Relaxed structures: amorphous SiO2/HfO2 with an oxide layer of 75% Be and 25% Nb

Each slab has the added oxide between SiO2 below and HfO2 above. Learned potentials melted, quenched and relaxed it. DFT then relaxed only its middle, for up to 12 steps.

A slab (Be6Hf24Nb2O107Si24), relaxed in r2SCAN:
163
Lattice="10.5 0 0 0 10.5 0 0 0 28" pbc="T T F"
O 8.34 2.939 5.165
O 9.342 5.638 5.404
O 2.795 9.296 5.595
O 0.24 7.899 5.729
O 4.373 0.968 5.753
O 0.444 3.66 5.763
Si 9.357 4.074 5.851
O 2.63 5.498 5.87
O 7.881 7.636 6.125
O 5.598 9.187 6.175
O 5.832 3.13 6.293
Si 9.432 7.019 6.272
Si 4.148 9.952 6.301
O 2.979 3.093 6.37
Si 1.805 4.212 6.495
O 5.072 6.774 6.463
Si 1.552 8.604 6.468
Si 4.413 2.364 6.601
Si 7.42 2.819 6.573
Si 6.339 7.835 6.74
Si 3.541 6.37 6.918
O 8.438 3.956 7.249
O 2.469 7.542 7.333
O 0.802 9.751 7.332
O 7.462 1.465 7.507
O 9.897 6.681 7.812
O 3.784 10.035 7.893
O 1.189 4.68 7.952
O 4.423 2.023 8.19
O 3.766 5.393 8.193
O 6.7 7.83 8.317
Si 0.62 0.262 8.571
O 9.77 1.144 8.557
O 1.883 1.278 8.571
Si 3.447 0.871 8.755
Si 0.252 5.694 8.813
Si 8.202 1.289 8.961
Si 3.193 5.949 9.606
O 1.621 6.409 9.589
O 7.564 10.482 9.626
Si 6.117 7.364 9.808
O 0.752 9.829 9.885
O 9.745 5.356 10.011
O 4.512 6.924 9.997
O 7.994 2.435 10.056
O 7.195 6.231 10.246
O 3.744 0.534 10.311
O 5.808 3.727 10.433
O 3.197 4.572 10.483
O 6.362 8.584 10.842
O 9.056 8.715 10.759
Si 7.664 9.547 10.946
Si 8.52 5.718 11.03
Si 7.157 3.171 11.219
Si 4.433 3.903 11.219
Si 0.036 9.241 11.21
O 8.108 4.34 11.729
Si 3.634 0.873 11.886
O 0.924 8.068 11.857
O 4.04 2.508 11.964
O 10.29 10.451 12.243
O 8.934 6.607 12.325
O 7.676 10.362 12.322
O 2.143 0.956 12.473
O 6.653 2.491 12.581
O 4.63 4.825 12.557
O 4.683 0.24 12.88
O 1.978 5.94 13.091
O 0.11 3.059 13.17
Si 1.4 7.525 13.322
Nb 0.52 1.304 13.422
Si 3.343 5.242 13.572
O 2.638 8.37 13.841
Hf 5.162 2.603 13.881
Si 7.975 10.311 13.941
O 3.135 3.753 14.207
Nb 8.726 6.848 14.196
Be 0.062 4.092 14.342
O 6.963 6.335 14.343
O 0.149 7.535 14.337
Be 3.966 7.933 14.347
O 8.28 8.74 14.261
O 4.261 6.345 14.365
Be 5.183 10.347 14.376
O 9.273 0.749 14.467
Be 5.685 5.605 14.463
O 6.659 0.426 14.624
O 9.484 5.099 14.752
O 4.449 1.288 15.14
O 5.556 4.178 15.138
O 4.933 8.87 15.079
O 1.131 1.454 15.187
Be 2.304 3.274 15.465
O 0.967 3.997 15.63
Hf 10.048 1.04 16.53
O 8.811 6.711 16.615
O 9.139 2.954 16.748
O 3.265 3.075 16.75
O 8.802 9.927 16.748
O 0.928 6.606 16.835
O 0.768 9.873 16.792
Hf 10.103 4.973 16.862
O 3.423 10.049 16.942
O 4.022 6.509 16.997
Hf 4.586 1.258 17.119
Hf 4.851 8.493 17.096
Hf 4.962 4.618 17.157
Hf 10.216 8.227 17.201
Be 7.46 6.613 17.469
O 6.756 5.211 17.614
O 5.879 2.766 17.679
O 6.684 7.947 17.695
O 5.859 10.331 17.663
O 0.938 1.477 18.123
Hf 7.828 3.166 18.291
O 1.149 4.721 18.343
Hf 2.358 6.532 18.326
Hf 7.668 9.802 18.355
Hf 2.077 10.065 18.367
Hf 2.136 3.042 18.479
O 8.548 1.242 18.704
O 9.064 4.665 18.726
O 1.181 8.238 18.665
O 3.484 1.33 18.846
O 3.707 4.688 18.82
O 3.671 8.301 18.812
O 9.052 8.391 18.84
O 2.452 3.026 20.476
O 7.704 3.025 20.467
O 2.453 6.525 20.478
O 7.704 6.525 20.466
O 2.452 10.027 20.477
O 7.703 10.027 20.467
O 4.978 3.021 20.672
O 10.231 3.022 20.667
O 4.978 6.52 20.67
O 10.232 6.523 20.665
O 4.978 10.021 20.672
O 10.23 10.021 20.668
Hf 3.865 1.272 20.964
Hf 9.117 1.272 20.952
Hf 3.865 4.771 20.963
Hf 9.117 4.772 20.951
Hf 3.866 8.271 20.962
Hf 9.118 8.271 20.951
Hf 1.2 3.021 22.059
Hf 6.454 3.02 22.054
Hf 1.2 6.521 22.059
Hf 6.454 6.52 22.053
Hf 1.2 10.02 22.06
Hf 6.454 10.02 22.054
O 2.494 1.274 22.436
O 7.747 1.274 22.424
O 2.494 4.771 22.435
O 7.747 4.773 22.422
O 2.495 8.274 22.433
O 7.746 8.273 22.421
O 0.053 1.271 22.48
O 5.307 1.27 22.485
O 0.053 4.772 22.481
O 5.307 4.771 22.485
O 0.053 8.27 22.482
O 5.307 8.27 22.485

A slab (Be6Hf24Nb2O107Si24), relaxed in r2SCAN:
163
Lattice="10.5 0 0 0 10.5 0 0 0 28" pbc="T T F"
O 6.88 1.986 5.214
O 9.453 3.037 5.204
O 0.9 5.006 5.307
O 8.8 5.603 5.428
O 7.811 8.13 5.449
O 8.746 0.333 5.587
O 3.539 5.602 5.605
O 6.226 5.941 5.707
Si 8.409 1.913 5.79
Si 9.922 4.499 5.824
O 1.839 7.519 5.818
O 4.389 0.881 5.866
O 4.967 3.49 5.913
Si 5.539 1.998 6.137
Si 2.026 5.938 6.071
Si 7.684 6.596 6.05
O 10.185 8.838 6.136
O 2.057 10.131 6.118
Si 4.941 5.082 6.224
Si 8.664 9.329 6.197
Si 1.22 8.806 6.561
Si 3.386 0.126 6.908
O 8.416 2.32 7.361
O 10.035 4.465 7.453
O 3.985 9.291 7.594
O 5.978 1.661 7.683
O 1.813 5.718 7.672
O 7.998 6.759 7.665
O 8.048 9.364 7.717
O 4.933 5.23 7.827
O 3.024 1.074 8.151
O 1.68 3.224 8.25
O 1.264 8.725 8.182
Si 0.859 4.606 8.367
O 5.887 7.891 8.376
Si 7.259 2.281 8.476
Si 7.469 8.053 8.517
Si 4.512 8.521 8.895
Si 2.814 2.356 9.071
O 6.708 3.706 9.082
Si 5.232 4.4 9.17
O 4.112 3.266 9.262
O 10.327 0.223 9.494
O 3.617 7.34 9.605
Si 0.747 9.364 9.582
O 7.934 1.474 9.704
O 0.601 5.026 9.838
O 4.544 9.789 9.963
O 7.88 7.896 10.062
O 10.439 8.186 10.339
Si 9.27 0.994 10.502
O 2.775 1.576 10.526
O 5.042 5.343 10.486
O 1.999 9.621 10.537
Si 3.305 0.032 10.818
Si 4.005 6.508 10.959
Si 9.127 7.648 11.052
O 9.997 2.33 11.193
Be 0.151 5.237 11.163
O 9.443 6.096 11.537
O 8.849 0.042 11.68
O 2.77 5.836 11.867
O 4.724 7.582 11.925
O 3.825 10.322 12.31
O 0.814 4.272 12.362
Be 4.711 9.106 12.424
Si 10.097 3.119 12.591
O 8.812 8.148 12.557
O 8.752 4.032 12.936
Be 9.064 9.67 12.852
Si 2.199 4.966 13.13
Be 5.485 7.246 13.343
O 6.814 6.464 13.371
Hf 8.59 6.12 13.536
O 5.668 8.939 13.614
O 3.241 3.827 13.658
O 10.138 2.33 13.991
O 6.226 3.542 14.328
O 4.389 6.476 14.299
O 9.541 9.935 14.258
O 1.504 5.648 14.426
O 7.368 1.119 14.459
Hf 8.278 2.826 14.686
O 4.56 1.396 14.842
Nb 4.567 3.188 14.909
O 9.862 7.361 14.923
Hf 6.012 10.346 14.973
Be 0.885 6.824 15.21
O 8.3 5.033 15.323
Si 9.23 8.85 15.343
O 2.342 7.964 15.362
Si 3.856 7.308 15.516
O 7.617 8.724 15.669
O 5 8.346 16.058
Be 6.479 7.852 16.233
O 1.743 0.143 16.273
O 3.172 3.333 16.568
O 8.405 2.9 16.748
O 5.616 3.537 16.828
O 10.008 9.282 16.757
O 5.913 0.1 16.929
O 3.608 6.356 16.896
O 0.815 6.636 16.916
Hf 7.369 4.701 17.016
O 6.502 6.543 17.045
O 0.656 3.363 17.113
Hf 1.653 8.851 17.051
Hf 1.922 1.757 17.232
Hf 2.029 4.961 17.38
O 3.252 9.089 18.115
O 3.533 1.508 18.412
Hf 9.628 2.863 18.435
O 8.841 4.938 18.383
Nb 4.709 3.09 18.468
Hf 5.005 6.565 18.456
Hf 4.866 10.19 18.463
Hf 9.938 6.677 18.555
O 8.658 1.164 18.683
Hf 9.429 9.866 18.665
O 0.733 1.413 18.842
O 3.556 4.698 18.761
O 8.561 8.123 18.757
O 0.669 8.488 18.93
O 5.899 1.681 19.033
O 6.081 4.861 18.95
O 0.902 5.152 19.017
O 5.76 8.39 18.985
O 4.849 3.181 20.615
O 10.098 3.177 20.606
O 4.849 6.682 20.613
O 10.097 6.68 20.606
O 4.85 10.184 20.614
O 10.099 10.181 20.61
O 2.129 3.183 20.802
O 7.378 3.184 20.808
O 2.128 6.681 20.806
O 7.378 6.685 20.814
O 2.13 10.18 20.805
O 7.379 10.186 20.808
Hf 1.014 1.431 21.087
Hf 6.264 1.434 21.097
Hf 1.016 4.93 21.088
Hf 6.266 4.934 21.098
Hf 1.016 8.431 21.09
Hf 6.267 8.435 21.096
Hf 3.6 3.181 22.197
Hf 8.854 3.181 22.195
Hf 3.602 6.68 22.198
Hf 8.856 6.681 22.198
Hf 3.602 10.181 22.197
Hf 8.853 10.183 22.197
O 2.457 1.434 22.613
O 4.9 1.431 22.574
O 7.708 1.435 22.622
O 10.152 1.432 22.567
O 2.457 4.931 22.619
O 4.9 4.933 22.573
O 7.71 4.932 22.624
O 10.152 4.929 22.563
O 2.458 8.432 22.62
O 4.9 8.431 22.57
O 7.71 8.438 22.624
O 10.152 8.427 22.566

A slab (Be6Hf24Nb2O107Si24), relaxed in r2SCAN:
163
Lattice="10.5 0 0 0 10.5 0 0 0 29" pbc="T T F"
O 8.882 0.385 5.473
O 0.942 1.291 5.567
O 3.593 0.827 5.7
O 0.524 9.231 5.696
O 6.196 0.616 5.786
O 0.556 6.672 5.928
Si 10.387 0.167 6.053
O 2.601 3.229 6.208
Si 7.65 1.052 6.319
Si 2.325 1.642 6.309
O 7.774 2.646 6.266
O 9.667 4.363 6.424
O 2.803 8.039 6.432
Si 1.197 8.036 6.548
O 5.389 7.23 6.615
Si 4.857 0.524 6.684
O 7.023 5.058 6.689
Si 8.195 3.984 7.045
O 4.294 5.002 7.02
Si 0.125 5.529 6.994
Si 5.708 5.776 7.277
Si 4.173 8.086 7.293
Si 2.924 4.26 7.424
O 4.696 9.592 7.385
O 10.269 0.291 7.663
O 1.544 5.079 7.654
O 7.701 0.554 7.871
O 2.305 1.253 7.912
O 4.858 1.587 7.942
O 9.619 6.216 8.088
O 0.794 8.129 8.146
O 8.339 3.732 8.642
O 8.791 8.791 8.568
Si 8.999 10.402 8.573
Si 3.509 1.893 8.819
O 3.242 3.494 8.829
O 3.883 7.493 8.787
Si 9.894 7.629 8.824
O 5.988 5.991 8.865
Si 4.94 6.811 9.864
O 9.216 0.481 10.06
Si 8.236 3.853 10.222
O 3.475 1.43 10.361
O 10.094 7.268 10.405
O 9.565 3.081 10.716
O 8.317 5.374 10.739
O 6.908 3.163 10.828
O 4.035 5.792 10.756
O 5.746 7.854 10.768
O 0.974 1.4 11.075
Si 9.88 1.546 11.062
O 2.348 3.693 11.329
Si 2.394 2.086 11.392
Si 9.335 6.343 11.502
Si 3.507 4.746 11.867
Be 6.347 8.629 11.874
O 7.623 9.647 12.123
O 4.723 3.718 12.227
Si 6.195 3.114 12.287
O 9.222 1.349 12.544
O 8.495 7.347 12.457
O 10.225 5.511 12.578
O 10.379 9.359 12.694
O 6.131 1.588 12.819
Si 8.882 8.865 12.847
O 2.751 1.633 12.916
O 2.889 5.434 13.161
O 7.085 4.012 13.33
O 5.729 8.818 13.354
O 5.653 6.09 13.677
Hf 6.91 0.169 13.859
Si 9.667 1.821 14.032
Be 0.44 9.881 14.021
O 10.104 3.359 14.081
Si 10 4.976 14.093
Si 5.363 7.565 14.323
O 0.491 0.944 14.45
Be 2.287 4.916 14.4
O 8.543 9.132 14.47
O 8.292 1.471 14.836
Nb 2.658 1.681 14.774
O 8.637 5.506 14.807
Nb 6.755 5.069 14.893
O 0.83 5.431 14.949
O 3.913 7.723 14.998
O 4.444 1.663 15.129
O 2.767 3.622 15.176
O 0.603 8.871 15.203
O 2.823 10.315 15.334
Be 9.653 8.489 15.522
O 6.436 7.389 15.594
O 6.291 3.369 15.678
O 6.26 10.402 15.744
Be 1.995 9.085 15.803
O 5.136 5.332 16.392
Be 1.053 5.619 16.464
Hf 4.401 3.379 16.667
O 8.978 7.707 16.655
Hf 7.471 1.904 16.832
Hf 4.363 0.123 16.865
O 8.608 3.48 16.887
O 2.511 5.813 16.931
Hf 4.218 7.12 16.919
Hf 7.296 8.87 16.929
O 2.813 1.817 16.985
O 8.456 0.067 17.102
O 2.628 8.658 17.142
O 5.3 8.831 17.445
O 5.504 1.776 17.469
O 0.106 5.465 17.661
O 0.156 1.954 18.006
O 0.043 9.007 18.299
O 3.766 3.738 18.633
Hf 9.601 3.757 18.567
Hf 9.601 7.161 18.604
Hf 9.741 0.318 18.696
O 3.691 0.116 18.813
O 8.134 1.908 18.926
Hf 2.106 1.981 18.879
Hf 2.189 5.459 18.946
O 3.761 7.005 18.907
O 7.879 8.575 18.88
Hf 2 8.938 19.04
O 8.4 5.45 19.081
O 1.165 3.765 19.327
O 1.106 7.087 19.412
O 1.224 0.267 19.515
O 5.639 1.899 20.224
O 5.681 5.393 20.163
O 5.615 8.908 20.271
O 9.069 0.094 20.607
O 9.113 3.562 20.623
O 9.129 7.281 20.648
Hf 4.685 0.156 20.714
O 3.166 1.975 20.708
Hf 4.707 3.652 20.709
O 3.204 5.348 20.755
Hf 4.731 7.142 20.76
O 3.159 8.865 20.752
Hf 7.595 1.896 21.004
Hf 7.594 5.4 21.003
Hf 7.594 8.897 21.007
O 6.704 0.147 21.629
O 6.706 3.648 21.622
O 6.704 7.147 21.63
O 0.68 1.887 21.66
O 0.679 5.393 21.663
O 0.678 8.891 21.672
Hf 10.116 0.145 22.376
Hf 10.118 3.646 22.363
Hf 10.116 7.146 22.372
O 3.757 0.143 22.549
O 3.759 3.647 22.548
Hf 2.43 1.892 22.596
Hf 2.431 5.394 22.599
O 3.761 7.146 22.56
Hf 2.431 8.891 22.602
O 8.902 1.895 22.723
O 8.9 5.39 22.719
O 8.9 8.891 22.729
O 1.391 0.146 23.445
O 1.391 3.641 23.436
O 1.39 7.14 23.444

A slab (Be6Hf24Nb2O107Si24), relaxed in r2SCAN:
163
Lattice="10.5 0 0 0 10.5 0 0 0 28" pbc="T T F"
O 8.595 2.858 5.091
O 0.786 3.398 5.267
O 10.207 0.818 5.356
O 5.875 2.416 5.413
O 2.65 5.409 5.43
O 3.262 2.797 5.566
O 3.583 8.041 5.639
O 1.741 9.798 5.632
Si 10.053 2.413 5.694
O 4.184 0.282 5.852
Si 7.246 3.088 5.992
Si 2.167 3.931 5.971
O 9.866 8.601 6.05
Si 4.482 1.883 6.097
O 5.073 6.066 6.204
Si 3.532 6.531 6.243
O 7.477 7.368 6.241
Si 3.209 9.513 6.227
Si 0.245 10.005 6.166
O 7.181 4.684 6.275
Si 6.567 6.095 6.778
Si 8.673 8.107 7.074
O 10.048 2.59 7.304
O 7.49 2.323 7.402
O 2.063 4.099 7.605
O 4.572 2.184 7.686
O 2.935 6.519 7.764
O 3.147 9.309 7.829
O 0.291 10.341 7.756
O 8.343 9.506 7.868
Si 8.811 2.454 8.324
O 8.938 7.068 8.343
O 6.499 6.269 8.399
Si 2.335 5.307 8.676
Si 9.527 10.202 8.766
O 8.915 1.118 9.191
Si 4.292 1.896 9.239
O 8.765 3.624 9.441
Si 7.702 6.783 9.381
Si 3.408 9.497 9.409
O 4.288 0.33 9.571
O 3.676 5.011 9.583
O 1.104 5.493 9.655
O 2.9 2.5 9.855
O 4.36 8.287 9.873
O 5.545 2.509 10.027
O 7.056 8.068 10.135
O 10.044 9.555 10.157
O 2.118 9.56 10.378
O 8.13 5.79 10.581
O 0.791 1.325 10.799
Si 5.596 7.949 10.841
Si 8.369 4.208 10.892
Si 4.127 5.38 11.092
Si 0.764 10.19 11.061
Si 1.995 2.325 11.185
O 5.368 6.388 11.227
Si 1.33 5.443 11.269
Si 5.66 2.926 11.579
O 7.114 3.566 11.649
O 1.328 3.781 11.708
O 2.776 5.963 11.77
O 0.253 6.467 11.799
O 4.532 4.046 11.894
O 9.409 4.177 12.118
O 5.622 8.866 12.153
O 2.799 1.707 12.42
O 5.426 1.728 12.618
O 0.584 10.027 12.64
Be 0.031 3.51 13.046
Hf 9.626 6.069 13.34
Si 4.038 1.397 13.44
Si 4.909 8.956 13.602
O 4.01 10.289 13.674
O 4.046 7.588 13.888
O 10.486 2.244 13.976
O 0.152 4.666 14.193
O 10.434 7.54 14.32
Hf 0.065 0.298 14.433
O 7.936 6.489 14.45
O 8.794 9.976 14.507
O 5.719 5.136 14.6
O 3.893 2.288 14.737
O 6.028 8.977 14.765
Be 7.21 5.153 14.892
Nb 4.314 6.201 15.206
Hf 8.114 8.402 15.354
O 8.049 3.911 15.482
O 2.449 5.886 15.646
O 1.601 10.281 15.575
Be 4.61 2.993 15.846
Hf 10.234 3.359 15.842
Hf 0.821 7.102 16.032
Be 5.448 8.927 16.316
O 9.973 1.365 16.493
O 4.853 7.298 16.504
O 5.744 2.252 16.643
O 4.181 4.335 16.554
O 1.451 3.551 16.722
O 9.631 8.218 16.667
Be 2.634 4.578 16.761
O 10.43 5.55 16.808
O 6.92 8.771 16.933
O 4.426 9.978 16.981
Nb 7.339 3.321 17.221
Hf 2.437 10.067 17.297
O 1.594 8.265 17.502
O 6.555 4.875 17.627
O 9.289 3.466 17.816
O 7.519 1.729 18.341
O 2.656 5.058 18.346
O 3.097 1.209 18.449
Hf 5.158 1.165 18.412
Hf 9.507 1.248 18.525
Hf 0.632 4.692 18.541
Hf 4.696 4.944 18.673
Hf 10.07 8.296 18.683
O 8.464 7.188 18.805
Hf 6.887 8.255 18.831
O 8.798 9.893 18.802
O 0.895 0.004 18.981
O 5.376 3.103 19.18
O 5.659 6.662 19.238
Be 1.798 1.402 19.345
O 0.798 2.696 19.262
O 0.545 6.548 19.297
O 5.936 10.07 19.277
O 4.51 1.319 20.882
O 9.761 1.325 20.876
O 4.506 4.822 20.879
O 9.755 4.824 20.877
O 4.509 8.322 20.882
O 9.758 8.316 20.879
O 1.786 1.317 21.078
O 7.038 1.319 21.069
O 1.784 4.819 21.082
O 7.033 4.819 21.07
O 1.786 8.312 21.081
O 7.035 8.319 21.07
Hf 0.671 3.068 21.363
Hf 5.92 3.068 21.36
Hf 0.669 6.566 21.369
Hf 5.919 6.569 21.359
Hf 0.673 10.066 21.363
Hf 5.919 10.069 21.364
Hf 3.257 1.316 22.467
Hf 8.507 1.319 22.459
Hf 3.258 4.816 22.468
Hf 8.504 4.818 22.461
Hf 3.257 8.315 22.47
Hf 8.504 8.317 22.462
O 4.55 3.068 22.833
O 9.798 3.071 22.832
O 4.553 6.569 22.836
O 9.799 6.567 22.841
O 4.551 10.071 22.839
O 9.799 10.071 22.83
O 2.108 3.067 22.894
O 7.357 3.068 22.887
O 2.11 6.566 22.9
O 7.357 6.569 22.885
O 2.108 10.065 22.892
O 7.358 10.069 22.887

A slab (Be6Hf24Nb2O107Si24), relaxed in r2SCAN:
163
Lattice="10.5 0 0 0 10.5 0 0 0 28" pbc="T T F"
O 2.804 2.815 5.187
O 8.186 3.61 5.168
O 5.684 2.677 5.334
O 4.209 0.537 5.398
O 9.304 6.249 5.425
O 0.268 4.088 5.508
O 7.726 0.898 5.552
O 0.856 7.983 5.609
Si 4.201 2.12 5.76
Si 7.235 2.443 5.843
Si 9.264 4.665 5.841
O 6.186 9.282 5.831
O 3.549 8.567 5.918
O 8.827 8.846 5.851
Si 1.425 3.113 6.079
Si 9.853 7.605 6.161
Si 4.667 9.713 6.219
Si 7.643 9.903 6.244
O 0.707 1.694 6.472
Si 2.077 8.446 6.593
O 1.689 9.894 7.198
O 4.124 2.274 7.366
O 8.797 4.752 7.396
O 7.365 2.613 7.465
O 1.978 3.761 7.464
Si 0.971 0.713 7.755
O 2.145 7.383 7.826
O 10.065 7.369 7.787
O 4.688 10.034 7.807
O 7.71 10.076 7.854
Si 2.926 2.761 8.333
Si 7.881 3.848 8.383
O 10.11 0.345 8.518
O 1.993 1.491 8.763
Si 0.854 7.152 8.79
O 6.59 4.551 9.086
Si 8.68 10.389 9.088
Si 4.573 9.825 9.416
O 0.895 5.703 9.495
O 3.596 3.481 9.567
O 8.941 3.631 9.625
O 3.4 8.774 9.84
O 0.894 8.358 9.883
O 8.102 1.06 10.035
O 8.806 9.111 10.076
O 5.907 9.22 10.116
O 4.455 0.741 10.212
O 6.113 6.754 10.43
Si 6.314 5.179 10.569
Si 2.193 8.333 10.864
Si 1.22 5.466 11.079
Si 3.68 3.749 11.152
Si 8.977 4.049 11.202
O 4.983 4.675 11.308
Si 5.931 8.094 11.287
O 2.212 4.29 11.521
O 7.621 4.886 11.494
O 2.034 6.817 11.503
Si 8.025 1.33 11.63
Si 4.878 1.172 11.739
O 10.249 4.986 11.68
Si 8.697 8.971 11.671
O 6.456 1.536 11.911
O 3.951 2.448 12.046
O 8.911 2.633 12.018
O 2.329 9.308 12.134
O 9.84 7.963 12.193
O 7.277 8.37 12.151
O 4.661 8.076 12.291
O 8.761 0.006 12.374
O 4.551 0.072 12.851
Si 3.708 9.204 13.047
Nb 9.818 7.163 13.955
O 3.432 5.354 14.138
O 8.388 6.07 14.433
O 3.293 8.959 14.534
O 0.94 6.667 14.572
O 7.672 1.276 14.746
O 9.388 8.721 14.73
Hf 9.215 0.22 14.909
Be 6.829 6.205 15.023
O 9.022 3.515 15.264
O 0.27 1.379 15.389
Be 7.793 2.597 15.512
O 6.224 7.471 15.467
O 6.733 4.754 15.611
Be 8.401 4.889 15.641
Nb 2.552 5.701 15.555
Be 10.434 2.986 15.684
O 1.128 4.193 15.859
Be 3.485 8.788 15.992
O 3.533 7.371 16.637
O 3.698 4.941 16.907
O 9.277 10.291 16.867
O 7.128 2.461 16.97
O 8.956 5.615 17.036
O 4.253 9.755 17.031
O 4.53 2.481 17.239
O 6.843 9.724 17.18
Hf 5.728 4.207 17.295
Hf 5.742 8.008 17.269
Hf 0.493 0.758 17.449
O 10.145 2.732 17.426
O 1.274 6.504 17.501
O 1.358 9.407 17.512
Hf 5.796 0.864 17.623
Hf 0.3 4.778 17.657
O 6.11 6.099 17.852
Be 0.829 7.984 18.284
O 2.138 1.137 18.528
Hf 8.472 2.596 18.722
Hf 3.135 6.279 18.656
Hf 8.402 9.605 18.663
Hf 3.24 2.832 18.783
O 1.915 4.334 18.832
Hf 7.979 6.021 18.791
O 7.293 7.941 18.816
Hf 3.048 9.613 18.759
O 7.139 4.125 18.855
O 7.288 0.926 19.013
O 9.879 8.06 19.007
O 4.498 7.946 19.09
O 4.563 0.792 19.215
O 9.855 0.818 19.163
O 4.516 4.415 19.214
O 9.606 4.465 19.268
O 2.046 7.899 19.307
O 3.375 2.648 20.828
O 8.626 2.656 20.831
O 3.381 6.154 20.827
O 8.629 6.153 20.833
O 3.379 9.66 20.832
O 8.63 9.653 20.832
O 0.654 2.654 21.028
O 5.904 2.652 21.025
O 0.657 6.152 21.021
O 5.907 6.154 21.029
O 0.656 9.653 21.03
O 5.909 9.654 21.023
Hf 4.79 0.902 21.316
Hf 10.042 0.903 21.316
Hf 4.793 4.403 21.311
Hf 10.04 4.403 21.316
Hf 4.794 7.905 21.313
Hf 10.043 7.902 21.316
Hf 2.128 2.652 22.415
Hf 7.375 2.652 22.416
Hf 2.128 6.151 22.411
Hf 7.379 6.152 22.419
Hf 2.128 9.653 22.417
Hf 7.377 9.653 22.415
O 0.979 0.904 22.843
O 3.421 0.904 22.791
O 6.228 0.902 22.842
O 8.669 0.905 22.787
O 0.981 4.406 22.841
O 3.423 4.402 22.781
O 6.23 4.403 22.84
O 8.672 4.405 22.791
O 0.982 7.9 22.842
O 3.422 7.905 22.783
O 6.231 7.907 22.843
O 8.673 7.903 22.789

A slab (Be6Hf24Nb2O107Si24), relaxed in r2SCAN:
163
Lattice="10.5 0 0 0 10.5 0 0 0 28" pbc="T T F"
O 7.322 1.73 5.203
O 6.641 9.567 5.282
O 9.236 10.458 5.311
O 0.609 8.67 5.428
O 7.77 4.581 5.52
O 7.495 7.1 5.469
O 1.306 0.767 5.671
O 10.034 6.24 5.734
Si 7.697 0.242 5.755
O 2.22 6.694 5.928
O 4.83 7.526 5.87
Si 6.352 8.117 6.014
Si 0.179 10.134 5.966
O 3.028 2.708 6.141
Si 7.357 3.101 6.109
Si 8.454 5.959 6.111
O 4.219 4.967 6.231
Si 0.727 7.261 6.228
Si 3.73 6.478 6.495
O 5.844 3.1 6.726
Si 1.938 1.7 6.843
Si 4.263 3.494 6.897
O 8.655 2.882 7.038
O 7.672 0.173 7.389
O 0.671 2.4 7.644
O 6.643 8.289 7.597
O 0.143 10.117 7.596
O 8.443 6.073 7.744
O 0.541 7.594 7.829
O 2.887 0.908 7.93
O 3.634 6.554 8.092
Si 9.725 2.888 8.225
Si 7.491 9.409 8.398
O 3.903 3.24 8.49
O 5.985 5.809 8.511
Si 0.024 8.908 8.677
O 10.012 4.357 8.86
O 8.915 8.83 8.918
Si 7.5 5.555 8.975
Si 3.439 1.799 9.146
Si 4.65 6.194 9.34
O 9.139 1.965 9.413
O 7.584 4.034 9.581
O 6.69 9.892 9.708
O 4.482 0.838 9.843
O 0.837 9.147 10.06
O 2.271 2.113 10.229
Si 0.031 5.14 10.189
O 0.104 6.759 10.165
O 7.824 6.485 10.267
Si 8.023 2.646 10.405
O 4.406 4.988 10.399
O 4.843 7.453 10.423
O 6.606 1.918 10.517
Si 5.876 0.479 10.575
O 1.496 4.593 10.627
Si 0.934 7.856 11.046
O 2.436 7.265 11.21
Si 1.956 3.225 11.329
O 9.531 4.957 11.497
Si 8.148 5.852 11.715
Si 3.943 7.413 11.779
O 8.646 2.63 11.856
O 5.571 0.014 12.055
Hf 4.985 4.441 12.268
O 6.975 4.904 12.287
O 0.851 2.735 12.443
O 3.204 3.349 12.377
O 0.36 8.121 12.525
Be 9.781 3.185 12.663
O 8.283 7.048 12.782
Be 4.314 10.138 12.76
O 4.256 6.19 12.871
O 4.038 8.599 12.902
O 3.212 0.596 13.284
Nb 2.238 1.969 13.9
O 5.557 3.499 13.903
O 9.449 3.963 13.933
Si 0.61 7.881 14.116
O 1.929 6.937 14.361
O 7.966 9.497 14.366
O 6.119 7.251 14.48
O 7.886 1.746 14.63
Hf 7.396 3.627 14.563
Nb 7.881 7.635 14.563
O 9.925 6.879 14.74
O 0.842 1.321 14.804
Be 9.768 5.168 14.786
Hf 4.119 7.456 14.82
O 0.575 9.201 14.934
Si 7.907 0.323 15.345
O 3.194 2.769 15.295
O 8.209 5.391 15.432
Be 1.847 5.751 15.393
O 3.447 9.163 15.546
Be 0.421 0.034 15.655
O 3.354 5.763 15.827
O 0.606 5.046 16.071
O 9.309 0.237 16.227
O 6.594 0.206 16.264
O 6.292 3.586 16.554
O 8.017 7.7 16.574
O 5.023 7.382 16.82
Hf 4.309 2.906 16.941
O 1.195 0.088 17.117
Hf 9.191 6.074 17.116
O 4.114 0.958 17.302
Hf 2.986 9.778 17.284
O 9.207 4.054 17.559
Hf 3.62 6.262 17.741
O 2.85 4.128 17.813
O 2.365 7.856 18.003
Hf 0.754 3.977 18.067
Hf 9.722 0.324 18.18
Hf 6.27 0.467 18.2
Hf 6.619 7.728 18.183
O 7.987 1.739 18.336
Hf 7.299 3.673 18.352
O 7.692 5.89 18.382
O 7.711 9.496 18.447
O 0.249 5.955 18.624
O 0.146 2.175 18.701
O 5.487 2.458 18.711
O 5.085 9.267 18.683
O 5.161 5.773 18.797
Be 1.024 7.782 18.843
O 10.475 9.001 18.79
O 1.274 0.496 20.39
O 6.523 0.496 20.38
O 1.272 3.994 20.387
O 6.521 3.999 20.38
O 1.274 7.499 20.386
O 6.522 7.495 20.378
O 3.995 0.499 20.572
O 9.248 0.496 20.58
O 3.991 3.997 20.572
O 9.246 3.998 20.579
O 3.996 7.497 20.579
O 9.245 7.5 20.574
Hf 5.111 2.248 20.859
Hf 10.363 2.248 20.871
Hf 5.109 5.746 20.861
Hf 10.359 5.75 20.865
Hf 5.112 9.249 20.859
Hf 10.364 9.247 20.87
Hf 2.53 0.496 21.971
Hf 7.775 0.495 21.966
Hf 2.525 3.995 21.969
Hf 7.772 3.997 21.966
Hf 2.525 7.496 21.97
Hf 7.772 7.496 21.965
O 1.231 2.248 22.347
O 6.479 2.249 22.333
O 6.475 5.747 22.337
O 1.228 5.751 22.338
O 1.233 9.246 22.345
O 6.48 9.248 22.334
O 3.675 2.247 22.389
O 8.92 2.247 22.392
O 3.67 5.743 22.39
O 8.918 5.749 22.389
O 3.676 9.25 22.389
O 8.921 9.245 22.393
